Relaxed structures: Fm-3m LiBr(100) on I4/mmm Dy2O2Te(101)

7 cells of LiBr(100) on 4 of Dy2O2Te(101), with [01-3] along [13-1]; the film is strained by +1.5% and −3.9% in the plane and +1.1% along its normal. The learned potential PET-MAD placed the film on the substrate, for up to three pairs of terminations. DFT then relaxed up to 6 Å on each side of the interface, with the rest of the substrate held and the rest of the film rigid, and the same atoms of each slab alone.

The interface (49 Br, 48 Dy, 49 Li, 48 O and 24 Te atoms), relaxed in r2SCAN+rVV10:
218
Lattice="-5.8478 6.4844 0 -9.7463 -6.4844 0 0 0 53.76" pbc="T T F"
Dy -9.745 -4.914 6.846
O -11.695 -3.951 6.848
O -7.797 -3.951 6.848
Dy -11.694 1.57 6.846
Dy -7.796 1.57 6.846
Dy -3.897 1.57 6.846
O -9.746 2.534 6.848
O -5.847 2.534 6.848
Te -13.647 -0.757 7.823
Te -9.748 -0.757 7.823
Te -5.85 -0.757 7.823
Te -1.952 -0.757 7.823
O -9.746 -4.213 8.822
O -11.695 2.271 8.822
O -7.797 2.271 8.822
O -3.898 2.271 8.822
Dy -11.696 -3.167 9.015
Dy -7.797 -3.167 9.015
Dy -9.746 3.317 9.015
Dy -5.848 3.317 9.015
Dy -9.746 -5.839 10.363
Dy -11.695 0.646 10.363
Dy -7.797 0.646 10.363
Dy -3.898 0.646 10.363
O -7.797 -4.75 10.635
O -9.746 1.734 10.635
O -5.847 1.734 10.635
O -1.949 1.734 10.635
Te -13.645 -1.797 11.57
Te -9.746 -1.797 11.57
Te -5.848 -1.797 11.57
Te -7.797 4.688 11.57
O -9.746 -5.332 12.499
O -11.696 1.152 12.499
O -7.797 1.152 12.499
O -3.898 1.152 12.499
Dy -11.696 -4.297 12.826
Dy -7.797 -4.297 12.826
Dy -9.746 2.188 12.826
Dy -5.848 2.188 12.826
Dy -11.696 -0.469 14.032
Dy -7.797 -0.469 14.032
Dy -3.898 -0.469 14.032
Dy -5.848 6.016 14.032
O -13.645 0.567 14.359
O -9.746 0.567 14.359
O -5.848 0.567 14.359
O -1.949 0.567 14.359
Te -9.746 -2.969 15.288
Te -5.848 -2.969 15.288
Te -7.797 3.516 15.288
Te -3.898 3.516 15.288
O -11.696 -0.019 16.218
O -7.797 -0.019 16.218
O -3.898 -0.019 16.218
O -5.848 6.465 16.218
Dy -13.645 1.016 16.544
Dy -9.746 1.016 16.544
Dy -5.848 1.016 16.544
Dy -1.949 1.016 16.544
Dy -11.696 -1.641 17.75
Dy -7.797 -1.641 17.75
Dy -3.898 -1.641 17.75
Dy -5.848 4.844 17.75
O -13.645 -0.605 18.077
O -9.746 -0.605 18.077
O -5.848 -0.605 18.077
O -1.949 -0.605 18.077
Te -9.746 -4.141 19.006
Te -11.696 2.344 19.006
Te -7.797 2.344 19.006
Te -3.898 2.344 19.006
O -11.696 -1.191 19.936
O -7.797 -1.191 19.936
O -3.898 -1.191 19.936
O -5.848 5.293 19.936
Dy -13.645 -0.156 20.262
Dy -9.746 -0.156 20.262
Dy -5.848 -0.156 20.262
Dy -1.949 -0.156 20.262
Dy -11.696 -2.812 21.469
Dy -7.797 -2.812 21.469
Dy -9.746 3.672 21.469
Dy -5.848 3.672 21.469
O -13.645 -1.777 21.795
O -9.746 -1.777 21.795
O -5.848 -1.777 21.795
O -7.797 4.707 21.795
Te -9.726 -5.305 22.742
Te -11.672 1.181 22.741
Te -7.765 1.175 22.742
Te -3.866 1.18 22.702
O -11.695 -2.345 23.638
O -5.854 4.14 23.643
O -7.802 -2.363 23.668
O -3.906 -2.363 23.67
Dy -13.643 -1.277 23.943
Dy -9.745 -1.283 23.949
Dy -5.857 -1.305 23.962
Dy -1.958 -1.294 23.957
Dy -11.7 -3.965 25.172
Dy -5.869 2.531 25.199
Dy -7.811 -3.942 25.319
Dy -9.756 2.556 25.323
O -3.901 3.545 25.427
O -9.771 -2.919 25.463
O -5.872 -2.905 25.513
O -7.797 3.586 25.499
Te -3.983 0.108 26.43
Te -11.776 0.046 26.494
Te -0.048 0.036 26.469
Te -7.858 0.107 26.516
O -11.708 -3.389 27.412
O -5.832 3.126 27.396
O -9.746 3.312 27.415
O -7.846 -3.203 27.455
Dy -9.788 -2.253 27.504
Dy -3.893 4.183 27.467
Dy -5.874 -2.289 27.577
Dy -7.796 4.199 27.569
Li -1.89 1.395 28.181
Li -5.959 1.467 28.296
Br -2.496 -0.27 29.981
Br -6.223 -0.826 30.15
Br -11.175 2.132 30.238
Br -7.477 2.804 30.229
Br -9.965 -1.563 30.323
Li -8.903 0.734 30.324
Br -3.912 4.055 30.333
Br -8.889 -5.279 30.354
Li -7.71 -3.072 30.544
Li -12.506 -0.08 30.482
Li -3.932 -2.247 30.663
Li -6.047 5.427 30.696
Li -8.961 -5.27 33.016
Br -11.245 -3.954 33.145
Br -7.6 -2.979 33.129
Br -3.966 -2.105 33.146
Li -6.343 -0.662 33.138
Br -12.353 -0.231 33.111
Br -8.736 0.675 33.057
Br -5.09 1.575 33.12
Li -11.119 2.072 33.127
Li -3.793 3.837 33.126
Li -10.036 -1.662 33.16
Li -2.762 0.289 33.192
Li -7.366 2.907 33.152
Br -6.234 5.287 33.175
Br -8.865 -5.343 35.871
Li -11.232 -3.953 35.871
Li -7.611 -3.027 35.871
Li -3.991 -2.101 35.871
Br -9.978 -1.637 35.871
Br -6.358 -0.711 35.871
Li -12.345 -0.248 35.871
Br -2.738 0.215 35.871
Li -8.725 0.678 35.871
Li -5.105 1.605 35.871
Br -11.092 2.068 35.871
Br -7.472 2.994 35.871
Br -3.852 3.921 35.871
Li -6.219 5.31 35.871
Li -8.865 -5.343 38.621
Br -11.232 -3.953 38.621
Br -7.611 -3.027 38.621
Br -3.991 -2.101 38.621
Li -9.978 -1.637 38.621
Li -6.358 -0.711 38.621
Br -12.345 -0.248 38.621
Li -2.738 0.215 38.621
Br -8.725 0.678 38.621
Br -5.105 1.605 38.621
Li -11.092 2.068 38.621
Li -7.472 2.994 38.621
Li -3.852 3.921 38.621
Br -6.219 5.31 38.621
Br -8.865 -5.343 41.372
Li -11.232 -3.953 41.372
Li -7.611 -3.027 41.372
Li -3.991 -2.101 41.372
Br -9.978 -1.637 41.372
Br -6.358 -0.711 41.372
Li -12.345 -0.248 41.372
Br -2.738 0.215 41.372
Li -8.725 0.678 41.372
Li -5.105 1.605 41.372
Br -11.092 2.068 41.372
Br -7.472 2.994 41.372
Br -3.852 3.921 41.372
Li -6.219 5.31 41.372
Br -11.23 -3.96 44.075
Br -7.609 -3.034 44.075
Br -3.989 -2.107 44.075
Br -12.344 -0.255 44.075
Br -8.723 0.672 44.075
Br -5.103 1.598 44.075
Br -6.217 5.303 44.075
Li -8.854 -5.347 44.164
Li -9.968 -1.641 44.164
Li -6.348 -0.715 44.164
Li -2.727 0.211 44.164
Li -11.081 2.064 44.164
Li -7.461 2.99 44.164
Li -3.841 3.917 44.164
Li -11.226 -3.951 46.644
Li -7.606 -3.025 46.644
Li -3.986 -2.098 46.644
Li -12.34 -0.246 46.644
Li -8.72 0.681 46.644
Li -5.099 1.607 46.644
Li -6.213 5.313 46.644
Br -8.859 -5.343 46.888
Br -9.973 -1.638 46.888
Br -6.353 -0.712 46.888
Br -2.733 0.215 46.888
Br -11.087 2.067 46.888
Br -7.467 2.994 46.888
Br -3.847 3.92 46.888

The strained slab of Fm-3m LiBr(100) alone (49 Br and 49 Li atoms), relaxed in r2SCAN+rVV10:
98
Lattice="-5.8478 6.4844 0 -9.7463 -6.4844 0 0 0 30.24" pbc="T T F"
Br -8.896 -5.326 6.853
Br -10.01 -1.621 6.853
Br -6.39 -0.695 6.853
Br -2.77 0.232 6.853
Br -11.124 2.084 6.853
Br -7.504 3.011 6.853
Br -3.884 3.937 6.853
Li -11.264 -3.936 7.097
Li -7.644 -3.01 7.097
Li -4.024 -2.083 7.097
Li -12.378 -0.231 7.097
Li -8.758 0.696 7.097
Li -5.137 1.622 7.097
Li -6.251 5.327 7.097
Li -8.899 -5.324 9.576
Li -10.013 -1.619 9.576
Li -6.393 -0.692 9.576
Li -2.772 0.234 9.576
Li -11.126 2.087 9.576
Li -7.506 3.013 9.576
Li -3.886 3.939 9.576
Br -11.266 -3.936 9.667
Br -7.646 -3.01 9.667
Br -4.026 -2.083 9.667
Br -12.38 -0.231 9.667
Br -8.76 0.696 9.667
Br -5.14 1.622 9.667
Br -6.254 5.327 9.667
Br -8.901 -5.323 12.369
Li -11.268 -3.933 12.369
Li -7.648 -3.007 12.369
Li -4.028 -2.08 12.369
Br -10.015 -1.617 12.369
Br -6.395 -0.691 12.369
Li -12.382 -0.228 12.369
Br -2.775 0.235 12.369
Li -8.762 0.699 12.369
Li -5.142 1.625 12.369
Br -11.129 2.088 12.369
Br -7.509 3.014 12.369
Br -3.889 3.941 12.369
Li -6.256 5.33 12.369
Li -8.901 -5.323 15.12
Br -11.268 -3.933 15.12
Br -7.648 -3.007 15.12
Br -4.028 -2.08 15.12
Li -10.015 -1.617 15.12
Li -6.395 -0.691 15.12
Br -12.382 -0.228 15.12
Li -2.775 0.235 15.12
Br -8.762 0.699 15.12
Br -5.142 1.625 15.12
Li -11.129 2.088 15.12
Li -7.509 3.014 15.12
Li -3.889 3.941 15.12
Br -6.256 5.33 15.12
Br -8.901 -5.323 17.87
Li -11.268 -3.933 17.87
Li -7.648 -3.007 17.87
Li -4.028 -2.08 17.87
Br -10.015 -1.617 17.87
Br -6.395 -0.691 17.87
Li -12.382 -0.228 17.87
Br -2.775 0.235 17.87
Li -8.762 0.699 17.87
Li -5.142 1.625 17.87
Br -11.129 2.088 17.87
Br -7.509 3.014 17.87
Br -3.889 3.941 17.87
Li -6.256 5.33 17.87
Br -11.266 -3.94 20.573
Br -7.646 -3.014 20.573
Br -4.026 -2.087 20.573
Br -12.38 -0.235 20.573
Br -8.76 0.692 20.573
Br -5.14 1.618 20.573
Br -6.254 5.323 20.573
Li -8.89 -5.327 20.663
Li -10.004 -1.621 20.663
Li -6.384 -0.695 20.663
Li -2.764 0.231 20.663
Li -11.118 2.084 20.663
Li -7.498 3.01 20.663
Li -3.878 3.937 20.663
Li -11.262 -3.931 23.142
Li -7.642 -3.004 23.142
Li -4.022 -2.078 23.142
Li -12.376 -0.225 23.142
Li -8.756 0.701 23.142
Li -5.136 1.627 23.142
Li -6.25 5.333 23.142
Br -8.896 -5.323 23.387
Br -10.01 -1.618 23.387
Br -6.389 -0.692 23.387
Br -2.769 0.235 23.387
Br -11.123 2.087 23.387
Br -7.503 3.014 23.387
Br -3.883 3.94 23.387
